Relaxed structures from a DFT study of Mo(C2H4)Cl3 adsorbed on Mo(110)

They can include metastable forms and reference structures, such as a clean host or a free molecule. Learned potentials proposed many of the starting structures, and made any amorphous part.

A slab (C2Cl3H4Mo65), relaxed in rev-vdW-DF2 with the first 32 atoms held:
74
Lattice="10.9074 0 0 -3.6358 10.2836 0 0 0 22.5" pbc="T T F"
Mo 0 0 6
Mo 2.727 0 6
Mo 5.454 0 6
Mo 8.181 0 6
Mo -0.909 2.571 6
Mo 1.818 2.571 6
Mo 4.545 2.571 6
Mo 7.272 2.571 6
Mo -1.818 5.142 6
Mo 0.909 5.142 6
Mo 3.636 5.142 6
Mo 6.363 5.142 6
Mo -2.727 7.713 6
Mo 0 7.713 6
Mo 2.727 7.713 6
Mo 5.454 7.713 6
Mo 0.909 1.285 8.226
Mo 3.636 1.285 8.226
Mo 6.363 1.285 8.226
Mo 9.089 1.285 8.226
Mo 0 3.856 8.226
Mo 2.727 3.856 8.226
Mo 5.454 3.856 8.226
Mo 8.181 3.856 8.226
Mo -0.909 6.427 8.226
Mo 1.818 6.427 8.226
Mo 4.545 6.427 8.226
Mo 7.272 6.427 8.226
Mo -1.818 8.998 8.226
Mo 0.909 8.998 8.226
Mo 3.636 8.998 8.226
Mo 6.363 8.998 8.226
Mo 1.844 2.559 10.436
Mo 0.919 5.173 10.447
Mo -0.003 0.007 10.463
Mo 2.721 0.008 10.468
Mo 4.544 2.564 10.466
Mo 7.264 2.551 10.458
Mo 9.973 2.569 10.476
Mo -1.812 5.14 10.478
Mo 6.386 5.123 10.486
Mo 3.628 5.159 10.46
Mo -2.719 7.705 10.48
Mo 0.006 7.728 10.46
Mo 2.731 7.73 10.45
Mo 5.462 7.708 10.461
Mo 1.813 10.27 10.462
Mo 4.533 10.272 10.457
Mo 0.085 3.844 12.502
Mo 3.6 1.309 12.591
Mo 6.423 1.281 12.626
Mo 5.351 3.905 12.607
Mo 4.574 6.449 12.602
Mo 1.781 6.465 12.636
Mo -1.843 9.04 12.585
Mo 0.93 8.988 12.591
Mo 3.64 9.029 12.614
Mo 6.348 9.01 12.595
Mo 0.96 1.25 12.678
Mo 9.144 1.25 12.658
Mo 2.782 3.831 12.651
Mo -0.895 6.383 12.678
Mo 7.219 6.488 12.662
Mo 8.126 3.802 12.822
C 6.548 2.988 14.315
H 6.409 1.906 14.646
H 5.546 3.477 14.593
Mo -1.228 4.43 14.576
Cl 1.554 4.867 14.682
Cl -0.407 1.974 14.779
Cl -2.149 6.73 14.858
C 7.627 3.654 15.157
H 7.195 4.504 15.704
H 8.067 2.921 15.856

A slab (C2Cl3H4Mo65), relaxed in rev-vdW-DF2 with the first 32 atoms held:
74
Lattice="10.9074 0 0 -3.6358 10.2836 0 0 0 22.5" pbc="T T F"
Mo 0 0 6
Mo 2.727 0 6
Mo 5.454 0 6
Mo 8.181 0 6
Mo -0.909 2.571 6
Mo 1.818 2.571 6
Mo 4.545 2.571 6
Mo 7.272 2.571 6
Mo -1.818 5.142 6
Mo 0.909 5.142 6
Mo 3.636 5.142 6
Mo 6.363 5.142 6
Mo -2.727 7.713 6
Mo 0 7.713 6
Mo 2.727 7.713 6
Mo 5.454 7.713 6
Mo 0.909 1.285 8.226
Mo 3.636 1.285 8.226
Mo 6.363 1.285 8.226
Mo 9.089 1.285 8.226
Mo 0 3.856 8.226
Mo 2.727 3.856 8.226
Mo 5.454 3.856 8.226
Mo 8.181 3.856 8.226
Mo -0.909 6.427 8.226
Mo 1.818 6.427 8.226
Mo 4.545 6.427 8.226
Mo 7.272 6.427 8.226
Mo -1.818 8.998 8.226
Mo 0.909 8.998 8.226
Mo 3.636 8.998 8.226
Mo 6.363 8.998 8.226
Mo 0.899 5.11 10.447
Mo -0.026 7.724 10.437
Mo 0.005 0.014 10.462
Mo 8.193 0.011 10.458
Mo 1.812 2.555 10.46
Mo 4.537 2.579 10.48
Mo 7.264 2.575 10.461
Mo 9.994 2.554 10.45
Mo -1.81 5.125 10.46
Mo 3.629 5.144 10.478
Mo 6.339 5.161 10.486
Mo -2.726 7.72 10.466
Mo 2.753 7.714 10.476
Mo 5.461 7.733 10.458
Mo -0.904 10.276 10.468
Mo 1.821 10.276 10.463
Mo 1.732 6.44 12.503
Mo 3.661 1.245 12.585
Mo 0.889 1.294 12.591
Mo 6.377 1.274 12.595
Mo 9.085 1.254 12.614
Mo 0.037 3.819 12.635
Mo 8.152 3.833 12.602
Mo 7.374 6.378 12.607
Mo -1.782 8.974 12.591
Mo 6.304 9.003 12.627
Mo 5.507 3.797 12.663
Mo 2.714 3.9 12.679
Mo -0.964 6.451 12.651
Mo 0.859 9.034 12.677
Mo 3.58 9.034 12.659
Mo 4.598 6.483 12.824
C 6.176 7.297 14.315
Mo 3.045 5.855 14.576
H 7.175 6.802 14.593
H 6.323 8.378 14.646
Cl 0.267 5.417 14.681
Cl 2.218 8.31 14.781
Cl 3.97 3.557 14.86
C 5.093 6.638 15.159
H 5.524 5.79 15.712
H 4.654 7.376 15.854

A slab (C2Cl3H4Mo65), relaxed in rev-vdW-DF2 with the first 32 atoms held:
74
Lattice="10.9074 0 0 -3.6358 10.2836 0 0 0 22.5" pbc="T T F"
Mo 0 0 6
Mo 2.727 0 6
Mo 5.454 0 6
Mo 8.181 0 6
Mo -0.909 2.571 6
Mo 1.818 2.571 6
Mo 4.545 2.571 6
Mo 7.272 2.571 6
Mo -1.818 5.142 6
Mo 0.909 5.142 6
Mo 3.636 5.142 6
Mo 6.363 5.142 6
Mo -2.727 7.713 6
Mo 0 7.713 6
Mo 2.727 7.713 6
Mo 5.454 7.713 6
Mo 0.909 1.285 8.226
Mo 3.636 1.285 8.226
Mo 6.363 1.285 8.226
Mo 9.089 1.285 8.226
Mo 0 3.856 8.226
Mo 2.727 3.856 8.226
Mo 5.454 3.856 8.226
Mo 8.181 3.856 8.226
Mo -0.909 6.427 8.226
Mo 1.818 6.427 8.226
Mo 4.545 6.427 8.226
Mo 7.272 6.427 8.226
Mo -1.818 8.998 8.226
Mo 0.909 8.998 8.226
Mo 3.636 8.998 8.226
Mo 6.363 8.998 8.226
Mo 7.262 2.539 10.447
Mo 6.336 5.154 10.436
Mo 2.719 0.005 10.461
Mo 10.9 0.008 10.48
Mo 1.795 2.59 10.486
Mo 4.552 2.554 10.46
Mo 9.992 2.573 10.479
Mo -1.792 5.144 10.476
Mo 3.637 5.149 10.466
Mo 0.916 5.162 10.457
Mo -2.724 7.706 10.463
Mo 0.012 7.724 10.458
Mo 2.731 7.727 10.462
Mo 5.459 7.705 10.468
Mo 1.813 10.267 10.45
Mo 4.539 10.268 10.46
Mo 8.094 3.869 12.502
Mo 6.399 1.248 12.636
Mo 3.607 1.262 12.602
Mo 2.828 3.807 12.608
Mo 1.76 6.432 12.627
Mo 4.58 6.403 12.591
Mo -1.804 8.987 12.595
Mo 0.904 8.967 12.614
Mo 3.615 9.007 12.591
Mo 6.388 8.958 12.585
Mo 0.961 1.226 12.663
Mo 9.075 1.329 12.68
Mo 5.399 3.88 12.651
Mo -0.965 6.463 12.659
Mo 7.221 6.464 12.677
Mo 0.053 3.913 12.824
C 1.63 4.727 14.316
Mo 9.406 3.281 14.576
H 2.628 4.23 14.594
H 1.777 5.808 14.647
Cl 6.626 2.844 14.683
Cl 8.579 5.737 14.78
Cl 10.332 0.984 14.859
C 0.547 4.067 15.158
H 0.978 3.218 15.71
H 0.107 4.804 15.854

A slab (C2Cl3H4Mo65), relaxed in rev-vdW-DF2 with the first 32 atoms held:
74
Lattice="10.9074 0 0 -3.6358 10.2836 0 0 0 22.5" pbc="T T F"
Mo 0 0 6
Mo 2.727 0 6
Mo 5.454 0 6
Mo 8.181 0 6
Mo -0.909 2.571 6
Mo 1.818 2.571 6
Mo 4.545 2.571 6
Mo 7.272 2.571 6
Mo -1.818 5.142 6
Mo 0.909 5.142 6
Mo 3.636 5.142 6
Mo 6.363 5.142 6
Mo -2.727 7.713 6
Mo 0 7.713 6
Mo 2.727 7.713 6
Mo 5.454 7.713 6
Mo 0.909 1.285 8.226
Mo 3.636 1.285 8.226
Mo 6.363 1.285 8.226
Mo 9.089 1.285 8.226
Mo 0 3.856 8.226
Mo 2.727 3.856 8.226
Mo 5.454 3.856 8.226
Mo 8.181 3.856 8.226
Mo -0.909 6.427 8.226
Mo 1.818 6.427 8.226
Mo 4.545 6.427 8.226
Mo 7.272 6.427 8.226
Mo -1.818 8.998 8.226
Mo 0.909 8.998 8.226
Mo 3.636 8.998 8.226
Mo 6.363 8.998 8.226
Mo 9.994 2.531 10.439
Mo 0.911 5.142 10.431
Mo 2.741 7.746 10.447
Mo 5.466 7.726 10.441
Mo 2.721 0.002 10.48
Mo 5.446 0.008 10.466
Mo 1.793 2.565 10.477
Mo 4.531 2.582 10.467
Mo 7.268 2.571 10.454
Mo -1.809 5.126 10.461
Mo 6.353 5.149 10.468
Mo 3.617 5.152 10.473
Mo -2.723 7.708 10.458
Mo 0.009 7.715 10.48
Mo -3.629 10.273 10.467
Mo 4.546 10.282 10.489
Mo 3.644 1.303 12.604
Mo 6.337 1.287 12.618
Mo 9.067 1.277 12.556
Mo -0.025 3.844 12.616
Mo 5.495 3.809 12.619
Mo 8.126 3.847 12.589
Mo 4.537 6.426 12.624
Mo 7.264 6.418 12.59
Mo 1.801 6.46 12.638
Mo -1.84 9.009 12.608
Mo 3.653 8.984 12.571
Mo 6.381 8.978 12.607
Mo 0.966 1.298 12.704
Mo 2.797 3.916 12.725
Mo -0.99 6.408 12.675
Mo 0.857 9.01 12.685
C 4.234 4.72 14.369
Mo 0.841 5.152 14.576
H 4.44 5.813 14.633
H 5.107 4.146 14.789
Cl 1.574 7.697 14.835
Cl 0.186 2.648 14.855
C 2.924 4.29 14.983
Cl -1.318 6.206 15.183
H 2.959 3.282 15.423
H 2.619 5.01 15.8

A slab (C2Cl3H4Mo65), relaxed in rev-vdW-DF2 with the first 32 atoms held:
74
Lattice="10.9074 0 0 -3.6358 10.2836 0 0 0 22.5" pbc="T T F"
Mo 0 0 6
Mo 2.727 0 6
Mo 5.454 0 6
Mo 8.181 0 6
Mo -0.909 2.571 6
Mo 1.818 2.571 6
Mo 4.545 2.571 6
Mo 7.272 2.571 6
Mo -1.818 5.142 6
Mo 0.909 5.142 6
Mo 3.636 5.142 6
Mo 6.363 5.142 6
Mo -2.727 7.713 6
Mo 0 7.713 6
Mo 2.727 7.713 6
Mo 5.454 7.713 6
Mo 0.909 1.285 8.226
Mo 3.636 1.285 8.226
Mo 6.363 1.285 8.226
Mo 9.089 1.285 8.226
Mo 0 3.856 8.226
Mo 2.727 3.856 8.226
Mo 5.454 3.856 8.226
Mo 8.181 3.856 8.226
Mo -0.909 6.427 8.226
Mo 1.818 6.427 8.226
Mo 4.545 6.427 8.226
Mo 7.272 6.427 8.226
Mo -1.818 8.998 8.226
Mo 0.909 8.998 8.226
Mo 3.636 8.998 8.226
Mo 6.363 8.998 8.226
Mo 9.979 2.563 10.45
Mo -1.808 5.132 10.45
Mo 0.002 7.716 10.445
Mo 5.476 7.728 10.443
Mo 0.005 0.019 10.462
Mo 5.449 0.006 10.451
Mo 8.177 0.001 10.475
Mo 1.805 2.559 10.466
Mo 4.529 2.587 10.479
Mo 7.26 2.585 10.458
Mo 0.913 5.098 10.455
Mo 3.624 5.145 10.488
Mo 6.344 5.166 10.48
Mo -2.73 7.724 10.457
Mo 2.749 7.701 10.481
Mo -0.892 10.275 10.464
Mo 0.886 1.243 12.551
Mo 3.667 1.235 12.602
Mo 6.38 1.284 12.597
Mo 9.077 1.282 12.611
Mo 5.496 3.828 12.642
Mo 8.197 3.834 12.615
Mo -0.94 6.444 12.57
Mo 7.333 6.395 12.599
Mo 1.766 6.459 12.611
Mo -1.798 8.974 12.587
Mo 6.336 9.006 12.627
Mo 3.608 9.073 12.566
Mo -0.049 3.889 12.651
Mo 2.709 3.852 12.709
Mo 0.871 9.018 12.674
Mo 4.594 6.515 12.807
C 6.133 7.35 14.322
Mo 3.152 5.585 14.617
H 6.391 8.424 14.623
H 7.048 6.756 14.655
Cl 4.282 3.38 14.855
Cl 1.087 3.946 14.905
Cl 1.592 7.542 14.921
C 4.921 6.901 15.128
H 4.442 7.765 15.614
H 5.248 6.164 15.889
